Relaxed surfaces of CaAs2O6 (P-31m)

Miller indices refer to the conventional cell with roughly a = 4.8 Å, c = 5.1 Å. A slab's termination, or an adsorbate's site, needn't be the most stable one. Unless it was free, the lattice is the bulk crystal's, which may come from another functional.

A (10-11) slab (8 As, 4 Ca and 24 O atoms), relaxed in r2SCAN:
36
Lattice="4.8408 0 0 2.4204 6.5992 0 0 0 26.8377" pbc="T T F"
O 3.874 0.28 7.578
O 2.831 2.734 7.554
As 2.476 1.252 8.246
O 3.935 6.267 8.198
Ca 4.707 3.94 8.49
O 0.855 1.826 8.915
As 4.838 0.215 9.079
O 6.689 5.089 9.47
O 3.336 1.107 9.785
O 3.963 4.075 10.701
O 0.645 0.049 10.792
As 2.446 4.984 11.205
O 1.542 3.418 11.538
Ca 2.386 1.221 11.902
O 5.79 5.664 12.028
As 4.869 4.1 12.31
O 4.251 2.437 12.77
O 3.369 5.03 12.796
O 1.472 1.451 14.042
O 5.431 4.045 14.068
As 4.812 2.381 14.527
O 3.892 0.818 14.81
Ca 2.454 5.261 14.935
O 3.299 3.064 15.3
As 2.395 1.497 15.633
O 4.196 6.432 16.046
O 5.719 2.407 16.137
O 6.346 5.374 17.052
O 2.993 1.392 17.367
As 4.844 6.267 17.759
O 3.986 4.655 17.923
Ca 4.975 2.541 18.348
O 0.906 0.214 18.639
As 2.365 5.229 18.591
O 2.01 3.748 19.284
O 5.808 6.202 19.26

A (11-22) slab (12 As, 6 Ca and 36 O atoms), relaxed in r2SCAN:
54
Lattice="7.0291 0 0 0 8.3845 0 0 0 24.3484" pbc="T T F"
O 4.282 0 7.3
O 2.122 2.463 7.586
O 2.122 5.922 7.586
O 4.844 2.438 7.769
O 4.844 5.947 7.769
Ca 6.917 0 7.916
As 3.333 1.414 8.025
As 3.333 6.97 8.025
O 2.182 0 8.347
Ca 1.678 4.192 9.207
O 6.344 4.192 9.189
O 6.566 1.557 9.492
As 5.2 2.793 9.5
As 5.2 5.592 9.5
O 6.566 6.827 9.492
O 3.783 1.571 9.729
O 3.783 6.813 9.729
O 4.03 4.192 9.758
O 0.979 0 11.057
O 1.202 2.608 11.23
O 1.202 5.777 11.23
As 6.858 1.396 11.319
O 5.504 2.633 11.305
O 5.504 5.752 11.305
As 6.858 6.989 11.319
Ca 3.328 0 11.404
O 5.689 0 11.563
O 2.646 4.192 12.785
Ca 5.007 4.192 12.945
O 2.831 1.56 13.043
As 1.477 2.797 13.029
As 1.477 5.588 13.029
O 2.831 6.825 13.043
O 0.104 1.585 13.118
O 0.104 6.8 13.118
O 0.327 4.192 13.291
O 4.305 0 14.59
O 4.552 2.621 14.619
O 4.552 5.764 14.619
As 3.135 1.4 14.849
As 3.135 6.985 14.849
O 1.769 2.635 14.856
O 1.769 5.75 14.856
Ca 6.657 0 15.141
O 1.991 0 15.159
O 6.153 4.192 16.002
As 5.002 2.778 16.324
As 5.002 5.606 16.324
Ca 1.417 4.192 16.433
O 3.49 1.755 16.579
O 3.49 6.63 16.579
O 6.212 1.729 16.762
O 6.212 6.655 16.762
O 4.053 4.192 17.048

A (2-1-12) slab (12 As, 6 Ca and 36 O atoms), relaxed in r2SCAN:
54
Lattice="7.0291 0 0 0 8.3845 0 0 0 26.0764" pbc="T T F"
O 7.01 0 7.67
O 1.864 1.763 8.313
O 1.864 6.621 8.313
Ca 3.51 0 8.728
As 0.332 1.335 8.848
As 0.332 7.049 8.848
O 5.534 1.593 8.971
O 5.534 6.792 8.971
O 5.144 4.192 9.233
O 0.597 0 10.031
O 0.283 2.684 10.078
O 0.283 5.701 10.078
Ca 2.086 4.192 10.269
As 5.506 2.818 10.352
As 5.506 5.567 10.352
O 3.725 2.561 10.734
O 3.725 5.823 10.734
O 3.55 0 11.025
O 5.781 4.192 11.522
O 5.643 1.595 11.748
O 5.643 6.789 11.748
As 3.877 1.399 12.165
As 3.877 6.986 12.165
Ca 0.282 0 12.312
O 2.093 1.557 12.569
O 2.093 6.828 12.569
O 1.855 4.192 12.76
O 4.23 0 13.316
O 3.992 2.636 13.507
O 3.992 5.749 13.507
Ca 5.803 4.192 13.765
As 2.208 2.794 13.912
As 2.208 5.591 13.912
O 0.442 2.597 14.329
O 0.442 5.788 14.329
O 0.304 0 14.555
O 2.535 4.192 15.052
O 2.36 1.631 15.342
O 2.36 6.754 15.342
As 0.579 1.375 15.724
As 0.579 7.01 15.724
Ca 3.999 0 15.808
O 5.802 1.509 15.998
O 5.488 4.192 16.045
O 5.802 6.876 15.998
O 0.941 0 16.843
O 0.551 2.6 17.106
O 0.551 5.785 17.106
As 5.753 2.857 17.228
As 5.753 5.528 17.228
Ca 2.575 4.192 17.349
O 4.221 2.429 17.763
O 4.221 5.956 17.763
O 6.104 4.192 18.406

A (10-12) slab (10 As, 5 Ca and 30 O atoms), relaxed in r2SCAN:
45
Lattice="4.8408 0 0 0 9.812 0 0 0 25.4892" pbc="T T F"
O 3.123 3.845 7.335
O 1.881 1.063 7.509
As 2.237 2.678 8.107
O 3.919 9.259 8.235
Ca 2.457 5.826 8.51
O 1.512 8.332 8.729
O 0.953 3.509 8.768
As 2.446 0.09 9.025
O 3.072 1.858 9.434
O 4.263 6.936 9.579
As 4.84 8.721 9.699
O 0.932 0.463 10.003
O 1.521 5.664 10.51
Ca 0.048 2.571 10.641
O 3.333 9.348 10.554
O 3.908 4.778 10.995
As 4.838 6.363 11.239
O 0.6 8.064 11.341
O 1.819 3.434 11.884
As 2.421 5.165 12.018
O 3.343 6.736 12.24
O 3.931 2.073 12.723
Ca 2.42 8.877 12.745
O 0.909 5.869 12.766
O 1.497 1.206 13.249
As 2.419 2.777 13.471
O 3.022 4.508 13.605
O 4.24 9.69 14.148
As 0.002 1.579 14.25
O 0.933 3.164 14.494
Ca 4.793 5.371 14.848
O 1.508 8.405 14.935
O 3.32 2.277 14.979
O 3.909 7.479 15.486
As 0.001 9.033 15.79
O 0.578 1.006 15.91
O 1.769 6.084 16.055
As 2.395 7.852 16.464
O 3.888 4.433 16.721
O 3.329 9.422 16.76
Ca 2.384 2.116 16.98
O 0.921 8.495 17.254
As 2.604 5.264 17.382
O 2.96 6.879 17.98
O 1.717 4.097 18.154
